Relaxed structures from a DFT study of AlCl3 adsorbed on bare C54-TiSi2(001)

They can include metastable forms and reference structures, such as a clean host or a free molecule. Learned potentials proposed many of the starting structures, and made any amorphous part.

A slab (1 Al, 3 Cl, 64 Si and 32 Ti atoms), relaxed in r2SCAN+rVV10 with the first 48 atoms held:
100
Lattice="12.5473 0 0 -1.763 12.492 0 0 0 27" pbc="T T F"
Si 4.962 0.254 5
Ti 2.242 0.781 5
Si 12.07 1.307 5
Si 9.447 1.816 5
Ti 6.727 2.342 5
Si 4.008 2.869 5
Si 1.384 3.377 5
Ti 11.212 3.904 5
Si 8.493 4.43 5
Si 5.869 4.939 5
Ti 3.15 5.465 5
Si 0.43 5.992 5
Si 10.354 6.5 5
Ti 7.635 7.027 5
Si 4.915 7.553 5
Si 2.292 8.062 5
Ti -0.428 8.588 5
Si 9.4 9.115 5
Si 6.776 9.623 5
Ti 4.057 10.15 5
Si 1.337 10.676 5
Si -1.286 11.184 5
Ti 8.542 11.711 5
Si 5.822 12.238 5
Ti 0 0 7.127
Si 9.828 0.527 7.127
Si 7.204 1.035 7.127
Ti 4.485 1.562 7.127
Si 1.765 2.088 7.127
Si 11.689 2.596 7.127
Ti 8.97 3.123 7.127
Si 6.25 3.65 7.127
Si 3.627 4.158 7.127
Ti 0.907 4.684 7.127
Si 10.735 5.211 7.127
Si 8.112 5.719 7.127
Ti 5.392 6.246 7.127
Si 2.673 6.773 7.127
Si 0.049 7.281 7.127
Ti 9.877 7.808 7.127
Si 7.157 8.334 7.127
Si 4.534 8.842 7.127
Ti 1.815 9.369 7.127
Si -0.905 9.896 7.127
Si 9.019 10.404 7.127
Ti 6.299 10.931 7.127
Si 3.58 11.457 7.127
Si 0.956 11.965 7.127
Ti 2.742 3.115 9.247
Si 0.179 3.5 9.206
Si 9.732 4.282 9.213
Si 4.475 5.202 9.248
Ti 8.072 9.37 9.237
Si 9.842 11.465 9.238
Si 3.542 0.574 9.281
Si 0.951 1.008 9.288
Ti 10.756 1.579 9.332
Si 8.098 1.994 9.275
Si 5.436 2.562 9.254
Si 8.941 6.838 9.342
Si 6.299 7.304 9.262
Ti 3.58 7.825 9.342
Si 0.872 8.346 9.294
Si 10.812 8.834 9.253
Si 5.341 9.926 9.275
Si 2.717 10.459 9.256
Ti 0.021 10.941 9.276
Si 7.229 11.937 9.312
Ti 4.506 12.483 9.252
Ti 7.177 4.69 9.355
Si 1.846 5.659 9.351
Ti -0.876 6.238 9.368
Si 11.254 3.946 10.935
Si 11.191 0.105 11.312
Si 7.754 3.13 11.313
Si 5.772 1.344 11.356
Si 3.227 1.934 11.44
Ti 5.049 3.895 11.355
Si 6.624 6.19 11.384
Si 4.117 6.282 11.382
Ti 1.534 7.098 11.401
Si 10.941 7.727 11.423
Ti 5.753 8.611 11.39
Si 3.052 9.38 11.391
Si 0.482 9.588 11.415
Ti 10.3 10.172 11.368
Si 7.615 10.582 11.416
Si 4.931 11.158 11.4
Ti 2.208 11.8 11.404
Si -0.51 12.257 11.383
Ti 8.428 0.645 11.542
Si 2.289 4.304 11.498
Si 8.426 8.195 11.483
Ti 0.524 2.246 11.55
Ti 9.328 5.504 11.575
Si -0.514 5.833 12.134
Al 9.917 2.781 12.795
Cl 11.977 2.408 13.8
Cl 8.896 1.05 13.926
Cl 9.257 4.624 13.981

A slab (64 Si and 32 Ti atoms), relaxed in r2SCAN+rVV10 with the first 48 atoms held:
96
Lattice="12.5473 0 0 -1.763 12.492 0 0 0 23" pbc="T T F"
Si 4.962 0.254 5
Ti 2.242 0.781 5
Si 12.07 1.307 5
Si 9.447 1.816 5
Ti 6.727 2.342 5
Si 4.008 2.869 5
Si 1.384 3.377 5
Ti 11.212 3.904 5
Si 8.493 4.43 5
Si 5.869 4.939 5
Ti 3.15 5.465 5
Si 0.43 5.992 5
Si 10.354 6.5 5
Ti 7.635 7.027 5
Si 4.915 7.553 5
Si 2.292 8.062 5
Ti -0.428 8.588 5
Si 9.4 9.115 5
Si 6.776 9.623 5
Ti 4.057 10.15 5
Si 1.337 10.676 5
Si -1.286 11.184 5
Ti 8.542 11.711 5
Si 5.822 12.238 5
Ti 0 0 7.127
Si 9.828 0.527 7.127
Si 7.204 1.035 7.127
Ti 4.485 1.562 7.127
Si 1.765 2.088 7.127
Si 11.689 2.596 7.127
Ti 8.97 3.123 7.127
Si 6.25 3.65 7.127
Si 3.627 4.158 7.127
Ti 0.907 4.684 7.127
Si 10.735 5.211 7.127
Si 8.112 5.719 7.127
Ti 5.392 6.246 7.127
Si 2.673 6.773 7.127
Si 0.049 7.281 7.127
Ti 9.877 7.808 7.127
Si 7.157 8.334 7.127
Si 4.534 8.842 7.127
Ti 1.815 9.369 7.127
Si -0.905 9.896 7.127
Si 9.019 10.404 7.127
Ti 6.299 10.931 7.127
Si 3.58 11.457 7.127
Si 0.956 11.965 7.127
Ti 3.611 7.799 9.235
Si 10.807 8.843 9.245
Si 9.853 11.443 9.243
Si 3.506 0.473 9.276
Si 0.982 1.012 9.311
Ti 10.765 1.563 9.332
Si 5.474 2.645 9.262
Ti 2.721 3.091 9.334
Si -0.003 3.643 9.257
Si 9.893 4.167 9.258
Ti 7.166 4.705 9.253
Si 4.446 5.245 9.275
Si 1.847 5.692 9.27
Ti -0.878 6.25 9.287
Si 8.944 6.766 9.252
Si 6.342 7.246 9.283
Si 0.883 8.333 9.28
Ti 8.09 9.369 9.295
Si 5.386 9.883 9.26
Si 2.771 10.352 9.302
Ti 0.036 10.909 9.299
Si 7.202 11.98 9.281
Ti 6.248 0.039 9.412
Si 8.003 2.142 9.352
Si 4.344 1.648 11.193
Si 11.354 0.076 11.369
Ti 8.598 0.827 11.423
Ti 0.354 2.312 11.387
Si 10.21 3.028 11.387
Ti 4.986 4.092 11.418
Si 2.13 4.492 11.369
Si -0.398 4.812 11.36
Ti 9.54 5.519 11.394
Si 3.97 6.582 11.427
Ti 1.293 6.984 11.397
Si 11.19 7.694 11.351
Si 8.594 7.952 11.35
Ti 5.888 8.515 11.387
Si 0.51 9.527 11.407
Ti 10.304 10.124 11.371
Si 7.604 10.794 11.391
Si 4.987 10.901 11.442
Si -0.382 12.318 11.436
Si 7.658 3.587 11.55
Si 6.903 5.949 11.463
Si 3.141 8.956 11.466
Ti 2.278 11.59 11.461
Si 6.185 0.535 12.187

A slab (1 Al, 3 Cl, 64 Si and 32 Ti atoms), relaxed in rev-vdW-DF2 with the first 48 atoms held:
100
Lattice="12.6175 0 0 -1.7729 12.5619 0 0 0 27.1512" pbc="T T F"
Si 4.99 0.255 5.028
Ti 2.255 0.785 5.028
Si 12.138 1.314 5.028
Si 9.5 1.826 5.028
Ti 6.765 2.355 5.028
Si 4.03 2.885 5.028
Si 1.392 3.396 5.028
Ti 11.275 3.926 5.028
Si 8.541 4.455 5.028
Si 5.902 4.967 5.028
Ti 3.168 5.496 5.028
Si 0.432 6.026 5.028
Si 10.412 6.536 5.028
Ti 7.678 7.066 5.028
Si 4.942 7.595 5.028
Si 2.305 8.107 5.028
Ti -0.43 8.636 5.028
Si 9.453 9.166 5.028
Si 6.814 9.677 5.028
Ti 4.08 10.207 5.028
Si 1.344 10.736 5.028
Si -1.293 11.247 5.028
Ti 8.59 11.777 5.028
Si 5.855 12.306 5.028
Ti 0 0 7.167
Si 9.883 0.53 7.167
Si 7.244 1.041 7.167
Ti 4.51 1.571 7.167
Si 1.775 2.1 7.167
Si 11.755 2.611 7.167
Ti 9.02 3.141 7.167
Si 6.285 3.67 7.167
Si 3.647 4.181 7.167
Ti 0.912 4.71 7.167
Si 10.795 5.24 7.167
Si 8.157 5.751 7.167
Ti 5.422 6.281 7.167
Si 2.688 6.811 7.167
Si 0.049 7.322 7.167
Ti 9.932 7.852 7.167
Si 7.197 8.381 7.167
Si 4.559 8.892 7.167
Ti 1.825 9.421 7.167
Si -0.91 9.951 7.167
Si 9.069 10.462 7.167
Ti 6.334 10.992 7.167
Si 3.6 11.521 7.167
Si 0.961 12.032 7.167
Si 3.505 0.459 9.307
Si 0.919 1.111 9.336
Si 5.532 2.703 9.281
Si -0.024 3.693 9.344
Si 9.934 4.226 9.31
Ti 7.235 4.731 9.3
Si 4.488 5.252 9.35
Si 1.852 5.709 9.302
Ti -0.888 6.289 9.309
Si 8.991 6.843 9.331
Si 6.374 7.292 9.333
Ti 3.625 7.841 9.305
Si 0.912 8.35 9.312
Si 10.873 8.87 9.315
Ti 8.144 9.415 9.287
Si 5.417 9.937 9.309
Si 9.928 11.502 9.297
Ti 6.293 0.034 9.447
Ti 10.789 1.583 9.383
Si 8.061 2.136 9.405
Ti 2.746 3.091 9.38
Si 2.778 10.432 9.389
Ti 0.036 10.974 9.383
Si 7.25 11.99 9.358
Si 4.656 1.531 11.119
Si 11.348 0.054 11.437
Si 10.202 3.099 11.447
Si 2.096 4.466 11.391
Si -0.459 4.954 11.449
Ti 1.368 6.994 11.436
Si 0.557 9.479 11.447
Ti 10.447 10.191 11.424
Si -0.507 12.498 11.378
Ti 8.748 0.807 11.461
Ti 9.478 5.575 11.466
Si 6.777 5.984 11.477
Si 4.082 6.551 11.459
Si 11.259 7.638 11.453
Si 8.596 8.182 11.472
Ti 5.904 8.576 11.453
Si 3.146 9.06 11.531
Si 7.714 10.632 11.515
Si 4.991 10.958 11.513
Ti 0.274 2.353 11.564
Si 7.612 3.446 11.555
Ti 4.949 4.05 11.611
Ti 2.227 11.697 11.645
Si 6.396 0.498 12.36
Al 2.748 1.642 12.823
Cl 4.107 3.269 13.855
Cl 0.816 2.292 13.973
Cl 1.576 12.322 14.043

A slab (1 Al, 3 Cl, 64 Si and 32 Ti atoms), relaxed in vdW-DF2 with the first 48 atoms held:
100
Lattice="12.8861 0 0 -1.8106 12.8293 0 0 0 27.729" pbc="T T F"
Si 5.096 0.261 5.135
Ti 2.303 0.802 5.135
Si 12.396 1.342 5.135
Si 9.702 1.865 5.135
Ti 6.909 2.405 5.135
Si 4.116 2.946 5.135
Si 1.421 3.468 5.135
Ti 11.515 4.009 5.135
Si 8.722 4.55 5.135
Si 6.028 5.072 5.135
Ti 3.235 5.613 5.135
Si 0.442 6.154 5.135
Si 10.634 6.676 5.135
Ti 7.841 7.217 5.135
Si 5.048 7.757 5.135
Si 2.354 8.28 5.135
Ti -0.44 8.82 5.135
Si 9.654 9.361 5.135
Si 6.959 9.883 5.135
Ti 4.166 10.424 5.135
Si 1.373 10.964 5.135
Si -1.321 11.486 5.135
Ti 8.773 12.027 5.135
Si 5.979 12.568 5.135
Ti 0 0 7.319
Si 10.093 0.541 7.319
Si 7.399 1.063 7.319
Ti 4.606 1.604 7.319
Si 1.813 2.144 7.319
Si 12.005 2.666 7.319
Ti 9.212 3.207 7.319
Si 6.419 3.749 7.319
Si 3.725 4.27 7.319
Ti 0.931 4.811 7.319
Si 11.025 5.352 7.319
Si 8.331 5.873 7.319
Ti 5.538 6.415 7.319
Si 2.745 6.956 7.319
Si 0.05 7.478 7.319
Ti 10.144 8.019 7.319
Si 7.35 8.559 7.319
Si 4.656 9.081 7.319
Ti 1.864 9.622 7.319
Si -0.929 10.163 7.319
Si 9.262 10.685 7.319
Ti 6.469 11.226 7.319
Si 3.677 11.766 7.319
Si 0.982 12.288 7.319
Si 3.637 0.508 9.508
Si 1.016 1.129 9.522
Ti 11.075 1.626 9.514
Si 5.638 2.695 9.515
Ti 2.807 3.172 9.508
Si 0.038 3.757 9.511
Si 10.179 4.266 9.475
Si 1.899 5.822 9.457
Ti -0.882 6.426 9.508
Si 9.145 7.002 9.538
Si 6.528 7.452 9.476
Ti 3.687 7.993 9.509
Si 0.922 8.558 9.471
Si 11.083 9.077 9.489
Si 5.557 10.159 9.527
Si 2.822 10.649 9.534
Si 10.08 11.791 9.529
Si 7.422 12.293 9.459
Si 8.223 2.158 9.569
Ti 7.424 4.782 9.596
Si 4.637 5.378 9.579
Ti 8.325 9.624 9.587
Ti 0.035 11.227 9.562
Ti 4.628 12.816 9.628
Si 4.912 1.441 11.46
Ti 9.094 0.803 11.605
Si 10.703 3.15 11.623
Si 2.303 4.659 11.557
Si -0.323 4.995 11.622
Ti 9.742 5.619 11.598
Ti 1.374 7.151 11.569
Si 11.494 7.908 11.649
Ti 5.954 8.717 11.61
Ti 10.598 10.444 11.61
Si -0.528 12.811 11.606
Si 11.694 0.145 11.747
Ti 0.422 2.448 11.743
Si 4.235 6.593 11.709
Si 3.045 9.319 11.682
Si 0.508 9.647 11.652
Ti 5.027 4.057 11.817
Si 4.877 10.999 11.822
Ti 2.224 11.893 11.786
Si 8.273 3.242 11.934
Si 9.012 8.081 11.932
Si 7.23 5.282 12.279
Si 8.037 10.129 12.278
Si 6.718 0.322 12.6
Al 2.935 1.512 13.218
Cl 0.988 2.364 14.225
Cl 4.262 3.221 14.18
Cl 1.644 12.438 14.375

A slab (1 Al, 3 Cl, 64 Si and 32 Ti atoms), relaxed in optB88-vdW with the first 48 atoms held:
100
Lattice="12.6778 0 0 -1.7814 12.6219 0 0 0 27.2808" pbc="T T F"
Si 5.014 0.257 5.052
Ti 2.265 0.789 5.052
Si 12.195 1.321 5.052
Si 9.545 1.835 5.052
Ti 6.797 2.366 5.052
Si 4.05 2.899 5.052
Si 1.398 3.412 5.052
Ti 11.329 3.945 5.052
Si 8.581 4.476 5.052
Si 5.93 4.99 5.052
Ti 3.183 5.522 5.052
Si 0.434 6.054 5.052
Si 10.462 6.568 5.052
Ti 7.714 7.1 5.052
Si 4.966 7.632 5.052
Si 2.316 8.146 5.052
Ti -0.433 8.677 5.052
Si 9.498 9.21 5.052
Si 6.847 9.723 5.052
Ti 4.099 10.256 5.052
Si 1.351 10.787 5.052
Si -1.299 11.3 5.052
Ti 8.631 11.833 5.052
Si 5.883 12.365 5.052
Ti 0 0 7.201
Si 9.93 0.532 7.201
Si 7.279 1.046 7.201
Ti 4.532 1.578 7.201
Si 1.783 2.11 7.201
Si 11.811 2.623 7.201
Ti 9.063 3.156 7.201
Si 6.315 3.688 7.201
Si 3.665 4.201 7.201
Ti 0.916 4.733 7.201
Si 10.847 5.265 7.201
Si 8.196 5.779 7.201
Ti 5.448 6.311 7.201
Si 2.701 6.843 7.201
Si 0.049 7.357 7.201
Ti 9.98 7.889 7.201
Si 7.231 8.421 7.201
Si 4.581 8.934 7.201
Ti 1.834 9.466 7.201
Si -0.914 9.999 7.201
Si 9.113 10.512 7.201
Ti 6.364 11.045 7.201
Si 3.617 11.576 7.201
Si 0.966 12.089 7.201
Si 5.553 2.703 9.33
Ti 7.27 4.751 9.331
Si 1.859 5.729 9.339
Ti 3.641 7.877 9.348
Si 0.918 8.391 9.348
Ti 8.18 9.463 9.319
Si 9.97 11.566 9.337
Si 3.532 0.474 9.354
Si 0.929 1.123 9.373
Ti 10.836 1.596 9.427
Ti 2.756 3.109 9.406
Si -0.028 3.707 9.379
Si 9.979 4.246 9.351
Si 4.511 5.274 9.394
Ti -0.893 6.322 9.357
Si 9.029 6.886 9.374
Si 6.409 7.315 9.38
Si 10.921 8.915 9.351
Si 5.445 9.986 9.355
Si 2.793 10.479 9.426
Ti 0.038 11.03 9.427
Si 7.284 12.044 9.409
Ti 6.329 0.026 9.49
Si 8.087 2.157 9.456
Si 4.707 1.521 11.193
Si 2.114 4.485 11.428
Si -0.505 12.578 11.418
Si 11.418 0.057 11.487
Ti 8.815 0.829 11.501
Si 10.243 3.135 11.502
Si -0.445 4.951 11.485
Ti 9.532 5.616 11.501
Si 6.825 5.965 11.546
Si 4.109 6.57 11.502
Ti 1.372 7.022 11.464
Si 11.293 7.705 11.498
Si 8.637 8.264 11.537
Ti 5.94 8.605 11.491
Si 0.547 9.506 11.492
Ti 10.51 10.255 11.454
Ti 0.282 2.368 11.604
Si 7.65 3.501 11.623
Si 3.134 9.113 11.573
Si 7.764 10.663 11.58
Si 4.966 10.959 11.584
Ti 4.972 4.062 11.658
Ti 2.223 11.747 11.678
Si 6.454 0.454 12.407
Al 2.774 1.629 12.893
Cl 4.123 3.268 13.916
Cl 0.839 2.299 14.024
Cl 1.581 12.368 14.102

The free adsorbate (1 Al and 3 Cl atoms), relaxed in optB88-vdW:
4
pbc="F F F"
Al 0 0 0
Cl -1.976 -0.643 -0.04
Cl 1.072 -0.045 1.78
Cl 0.904 0.688 -1.74

A slab (1 Al, 3 Cl, 64 Si and 32 Ti atoms), relaxed in rev-vdW-DF2 with the first 48 atoms held:
100
Lattice="12.6175 0 0 -1.7729 12.5619 0 0 0 27.1512" pbc="T T F"
Si 4.99 0.255 5.028
Ti 2.255 0.785 5.028
Si 12.138 1.314 5.028
Si 9.5 1.826 5.028
Ti 6.765 2.355 5.028
Si 4.03 2.885 5.028
Si 1.392 3.396 5.028
Ti 11.275 3.926 5.028
Si 8.541 4.455 5.028
Si 5.902 4.967 5.028
Ti 3.168 5.496 5.028
Si 0.432 6.026 5.028
Si 10.412 6.536 5.028
Ti 7.678 7.066 5.028
Si 4.942 7.595 5.028
Si 2.305 8.107 5.028
Ti -0.43 8.636 5.028
Si 9.453 9.166 5.028
Si 6.814 9.677 5.028
Ti 4.08 10.207 5.028
Si 1.344 10.736 5.028
Si -1.293 11.247 5.028
Ti 8.59 11.777 5.028
Si 5.855 12.306 5.028
Ti 0 0 7.167
Si 9.883 0.53 7.167
Si 7.244 1.041 7.167
Ti 4.51 1.571 7.167
Si 1.775 2.1 7.167
Si 11.755 2.611 7.167
Ti 9.02 3.141 7.167
Si 6.285 3.67 7.167
Si 3.647 4.181 7.167
Ti 0.912 4.71 7.167
Si 10.795 5.24 7.167
Si 8.157 5.751 7.167
Ti 5.422 6.281 7.167
Si 2.688 6.811 7.167
Si 0.049 7.322 7.167
Ti 9.932 7.852 7.167
Si 7.197 8.381 7.167
Si 4.559 8.892 7.167
Ti 1.825 9.421 7.167
Si -0.91 9.951 7.167
Si 9.069 10.462 7.167
Ti 6.334 10.992 7.167
Si 3.6 11.521 7.167
Si 0.961 12.032 7.167
Si 3.568 0.574 9.33
Si 0.948 1.007 9.342
Si 8.151 2.015 9.331
Si 5.457 2.583 9.298
Ti 2.756 3.136 9.298
Si 0.182 3.534 9.259
Si 9.783 4.292 9.27
Si 4.499 5.239 9.299
Si 6.332 7.335 9.315
Si 0.881 8.392 9.342
Si 10.869 8.882 9.304
Ti 8.119 9.422 9.29
Si 5.385 9.975 9.321
Si 2.727 10.507 9.309
Ti 0.022 10.999 9.326
Si 9.903 11.537 9.29
Ti 4.53 12.553 9.311
Ti 10.812 1.592 9.379
Ti 7.214 4.717 9.397
Si 1.839 5.699 9.396
Ti -0.882 6.275 9.415
Si 8.997 6.872 9.389
Ti 3.602 7.868 9.386
Si 7.258 12.004 9.36
Si 11.325 3.973 11.002
Si 11.253 0.129 11.38
Si 5.798 1.375 11.417
Si 7.787 3.17 11.376
Ti 5.053 3.917 11.401
Si 4.133 6.332 11.449
Ti 5.802 8.652 11.439
Ti 10.357 10.237 11.417
Si 3.23 1.926 11.492
Si 2.238 4.354 11.546
Si 6.66 6.199 11.451
Ti 1.546 7.144 11.455
Si 11.01 7.771 11.496
Si 8.482 8.224 11.543
Si 3.087 9.412 11.457
Si 0.482 9.641 11.48
Si 7.663 10.655 11.477
Si 4.98 11.196 11.459
Ti 2.232 11.857 11.451
Si -0.501 12.313 11.451
Ti 8.472 0.662 11.585
Ti 0.529 2.256 11.602
Ti 9.381 5.534 11.624
Si -0.499 5.868 12.218
Al 9.965 2.789 12.831
Cl 12.042 2.407 13.851
Cl 8.931 1.044 13.978
Cl 9.315 4.651 14.035

A slab (1 Al, 3 Cl, 64 Si and 32 Ti atoms), relaxed in vdW-DF2 with the first 48 atoms held:
100
Lattice="12.8861 0 0 -1.8106 12.8293 0 0 0 27.729" pbc="T T F"
Si 5.096 0.261 5.135
Ti 2.303 0.802 5.135
Si 12.396 1.342 5.135
Si 9.702 1.865 5.135
Ti 6.909 2.405 5.135
Si 4.116 2.946 5.135
Si 1.421 3.468 5.135
Ti 11.515 4.009 5.135
Si 8.722 4.55 5.135
Si 6.028 5.072 5.135
Ti 3.235 5.613 5.135
Si 0.442 6.154 5.135
Si 10.634 6.676 5.135
Ti 7.841 7.217 5.135
Si 5.048 7.757 5.135
Si 2.354 8.28 5.135
Ti -0.44 8.82 5.135
Si 9.654 9.361 5.135
Si 6.959 9.883 5.135
Ti 4.166 10.424 5.135
Si 1.373 10.964 5.135
Si -1.321 11.486 5.135
Ti 8.773 12.027 5.135
Si 5.979 12.568 5.135
Ti 0 0 7.319
Si 10.093 0.541 7.319
Si 7.399 1.063 7.319
Ti 4.606 1.604 7.319
Si 1.813 2.144 7.319
Si 12.005 2.666 7.319
Ti 9.212 3.207 7.319
Si 6.419 3.749 7.319
Si 3.725 4.27 7.319
Ti 0.931 4.811 7.319
Si 11.025 5.352 7.319
Si 8.331 5.873 7.319
Ti 5.538 6.415 7.319
Si 2.745 6.956 7.319
Si 0.05 7.478 7.319
Ti 10.144 8.019 7.319
Si 7.35 8.559 7.319
Si 4.656 9.081 7.319
Ti 1.864 9.622 7.319
Si -0.929 10.163 7.319
Si 9.262 10.685 7.319
Ti 6.469 11.226 7.319
Si 3.677 11.766 7.319
Si 0.982 12.288 7.319
Si 3.628 0.619 9.494
Si 0.975 1.044 9.532
Ti 11.046 1.589 9.53
Si 8.371 2.058 9.539
Si 5.552 2.653 9.469
Si 0.161 3.628 9.475
Si 10.013 4.394 9.453
Si 4.564 5.378 9.515
Si 1.859 5.887 9.502
Si 6.476 7.468 9.493
Ti 3.693 8.057 9.549
Si 0.896 8.56 9.52
Si 11.128 9.021 9.513
Ti 8.311 9.601 9.46
Si 5.526 10.181 9.499
Si 2.804 10.693 9.478
Si 10.131 11.777 9.47
Ti 4.634 12.826 9.518
Ti 2.805 3.2 9.564
Ti 7.381 4.81 9.598
Ti 11.97 6.42 9.599
Si 9.183 7.018 9.558
Ti 0.036 11.224 9.582
Si 7.42 12.222 9.557
Si 11.526 4.078 11.265
Ti 2.296 12.075 11.548
Si 11.464 0.093 11.585
Si 5.959 1.503 11.61
Si 7.977 3.202 11.61
Ti 5.135 4.014 11.595
Ti 1.654 7.27 11.623
Ti 5.971 8.837 11.622
Ti 10.619 10.442 11.579
Si 6.701 6.334 11.675
Si 4.235 6.499 11.738
Si 3.227 9.646 11.699
Si 0.675 9.711 11.725
Si 7.903 10.804 11.732
Si 5.14 11.373 11.669
Si -0.617 12.671 11.677
Ti 8.654 0.63 11.785
Ti 0.497 2.345 11.803
Ti 9.519 5.643 11.783
Si 11.097 7.921 11.827
Si 8.651 8.364 11.76
Si 3.434 1.75 11.87
Si 2.553 3.888 12.205
Si -0.524 6.061 12.426
Al 10.014 3.008 13.281
Cl 12.125 2.5 14.141
Cl 9.016 1.119 14.271
Cl 9.392 4.897 14.397

A slab (1 Al, 3 Cl, 64 Si and 32 Ti atoms), relaxed in optB88-vdW with the first 48 atoms held:
100
Lattice="12.6778 0 0 -1.7814 12.6219 0 0 0 27.2808" pbc="T T F"
Si 5.014 0.257 5.052
Ti 2.265 0.789 5.052
Si 12.195 1.321 5.052
Si 9.545 1.835 5.052
Ti 6.797 2.366 5.052
Si 4.05 2.899 5.052
Si 1.398 3.412 5.052
Ti 11.329 3.945 5.052
Si 8.581 4.476 5.052
Si 5.93 4.99 5.052
Ti 3.183 5.522 5.052
Si 0.434 6.054 5.052
Si 10.462 6.568 5.052
Ti 7.714 7.1 5.052
Si 4.966 7.632 5.052
Si 2.316 8.146 5.052
Ti -0.433 8.677 5.052
Si 9.498 9.21 5.052
Si 6.847 9.723 5.052
Ti 4.099 10.256 5.052
Si 1.351 10.787 5.052
Si -1.299 11.3 5.052
Ti 8.631 11.833 5.052
Si 5.883 12.365 5.052
Ti 0 0 7.201
Si 9.93 0.532 7.201
Si 7.279 1.046 7.201
Ti 4.532 1.578 7.201
Si 1.783 2.11 7.201
Si 11.811 2.623 7.201
Ti 9.063 3.156 7.201
Si 6.315 3.688 7.201
Si 3.665 4.201 7.201
Ti 0.916 4.733 7.201
Si 10.847 5.265 7.201
Si 8.196 5.779 7.201
Ti 5.448 6.311 7.201
Si 2.701 6.843 7.201
Si 0.049 7.357 7.201
Ti 9.98 7.889 7.201
Si 7.231 8.421 7.201
Si 4.581 8.934 7.201
Ti 1.834 9.466 7.201
Si -0.914 9.999 7.201
Si 9.113 10.512 7.201
Ti 6.364 11.045 7.201
Si 3.617 11.576 7.201
Si 0.966 12.089 7.201
Si 5.482 2.596 9.335
Ti 2.765 3.153 9.33
Si 0.173 3.553 9.305
Si 9.836 4.317 9.31
Si 4.519 5.267 9.338
Si 10.928 8.913 9.349
Ti 8.16 9.465 9.324
Si 9.953 11.594 9.329
Si 3.582 0.592 9.369
Si 0.951 1.02 9.379
Ti 10.862 1.591 9.409
Si 8.202 2.019 9.372
Ti 7.253 4.739 9.44
Si 1.843 5.713 9.448
Si 9.038 6.912 9.431
Si 6.359 7.367 9.354
Ti 3.617 7.908 9.434
Si 0.886 8.422 9.382
Si 5.411 10.022 9.358
Si 2.739 10.555 9.35
Ti 0.026 11.05 9.386
Si 7.292 12.053 9.4
Ti 4.551 12.614 9.355
Ti -0.89 6.313 9.455
Si 11.371 3.999 11.061
Si 11.311 0.129 11.421
Si 7.825 3.168 11.418
Ti 5.096 3.943 11.434
Ti 10.413 10.287 11.446
Si 5.815 1.396 11.459
Si 6.683 6.236 11.497
Si 4.165 6.35 11.5
Ti 1.576 7.168 11.498
Ti 5.826 8.691 11.471
Si 3.088 9.487 11.519
Si 0.493 9.624 11.528
Si 7.712 10.695 11.529
Si 5.023 11.233 11.504
Ti 2.23 11.927 11.472
Si -0.526 12.408 11.489
Ti 8.518 0.656 11.626
Si 3.25 1.981 11.565
Ti 0.534 2.282 11.642
Si 2.287 4.34 11.618
Si 10.985 7.804 11.564
Si 8.495 8.283 11.604
Ti 9.402 5.551 11.658
Si -0.519 5.928 12.251
Al 9.982 2.822 12.909
Cl 12.066 2.423 13.897
Cl 8.947 1.059 14.034
Cl 9.328 4.686 14.092

The free adsorbate (2 Al and 6 Cl atoms), relaxed in optB88-vdW:
8
pbc="F F F"
Al 1.399 0.466 0.601
Cl 3.062 -0.769 0.367
Cl 1.514 2.292 1.6
Cl -0.357 -0.746 1.407
Al -1.399 -0.466 -0.601
Cl -3.063 0.768 -0.368
Cl -1.512 -2.292 -1.6
Cl 0.356 0.748 -1.406

A slab (64 Si and 32 Ti atoms), relaxed in rev-vdW-DF2 with the first 48 atoms held:
96
Lattice="12.6175 0 0 -1.7729 12.5619 0 0 0 27.1512" pbc="T T F"
Si 4.99 0.255 5.028
Ti 2.255 0.785 5.028
Si 12.138 1.314 5.028
Si 9.5 1.826 5.028
Ti 6.765 2.355 5.028
Si 4.03 2.885 5.028
Si 1.392 3.396 5.028
Ti 11.275 3.926 5.028
Si 8.541 4.455 5.028
Si 5.902 4.967 5.028
Ti 3.168 5.496 5.028
Si 0.432 6.026 5.028
Si 10.412 6.536 5.028
Ti 7.678 7.066 5.028
Si 4.942 7.595 5.028
Si 2.305 8.107 5.028
Ti -0.43 8.636 5.028
Si 9.453 9.166 5.028
Si 6.814 9.677 5.028
Ti 4.08 10.207 5.028
Si 1.344 10.736 5.028
Si -1.293 11.247 5.028
Ti 8.59 11.777 5.028
Si 5.855 12.306 5.028
Ti 0 0 7.167
Si 9.883 0.53 7.167
Si 7.244 1.041 7.167
Ti 4.51 1.571 7.167
Si 1.775 2.1 7.167
Si 11.755 2.611 7.167
Ti 9.02 3.141 7.167
Si 6.285 3.67 7.167
Si 3.647 4.181 7.167
Ti 0.912 4.71 7.167
Si 10.795 5.24 7.167
Si 8.157 5.751 7.167
Ti 5.422 6.281 7.167
Si 2.688 6.811 7.167
Si 0.049 7.322 7.167
Ti 9.932 7.852 7.167
Si 7.197 8.381 7.167
Si 4.559 8.892 7.167
Ti 1.825 9.421 7.167
Si -0.91 9.951 7.167
Si 9.069 10.462 7.167
Ti 6.334 10.992 7.167
Si 3.6 11.521 7.167
Si 0.961 12.032 7.167
Ti 6.309 0 9.299
Si 3.567 0.579 9.341
Si 0.91 1.069 9.314
Si 8.111 2.072 9.315
Si 5.454 2.561 9.342
Ti 2.712 3.14 9.299
Si -0.03 3.72 9.341
Si 9.929 4.211 9.315
Si 4.512 5.212 9.315
Si 1.857 5.702 9.339
Ti -0.886 6.281 9.3
Si 8.989 6.859 9.341
Si 6.33 7.352 9.315
Si 0.916 8.351 9.315
Si 10.876 8.842 9.342
Ti 8.134 9.421 9.299
Si 5.391 10 9.341
Si 2.734 10.492 9.315
Si 9.937 11.491 9.315
Si 7.278 11.982 9.341
Ti 10.819 1.57 9.394
Ti 7.22 4.711 9.393
Ti 3.623 7.851 9.394
Ti 0.026 10.991 9.394
Ti 8.645 0.744 11.444
Ti 0.378 2.397 11.444
Ti 5.046 3.884 11.445
Ti 9.399 5.538 11.446
Ti 1.448 7.024 11.445
Ti 5.801 8.678 11.445
Ti 10.467 10.165 11.446
Ti 2.201 11.818 11.444
Si 11.347 0.059 11.459
Si 5.874 1.195 11.531
Si 3.145 1.944 11.531
Si 10.295 3.083 11.461
Si 7.752 3.2 11.459
Si 2.276 4.337 11.529
Si -0.449 5.083 11.53
Si 6.695 6.223 11.459
Si 4.151 6.34 11.46
Si 11.296 7.479 11.529
Si 8.569 8.225 11.53
Si 3.095 9.364 11.46
Si 0.553 9.478 11.46
Si 7.699 10.618 11.53
Si 4.973 11.364 11.529
Si -0.501 12.504 11.46
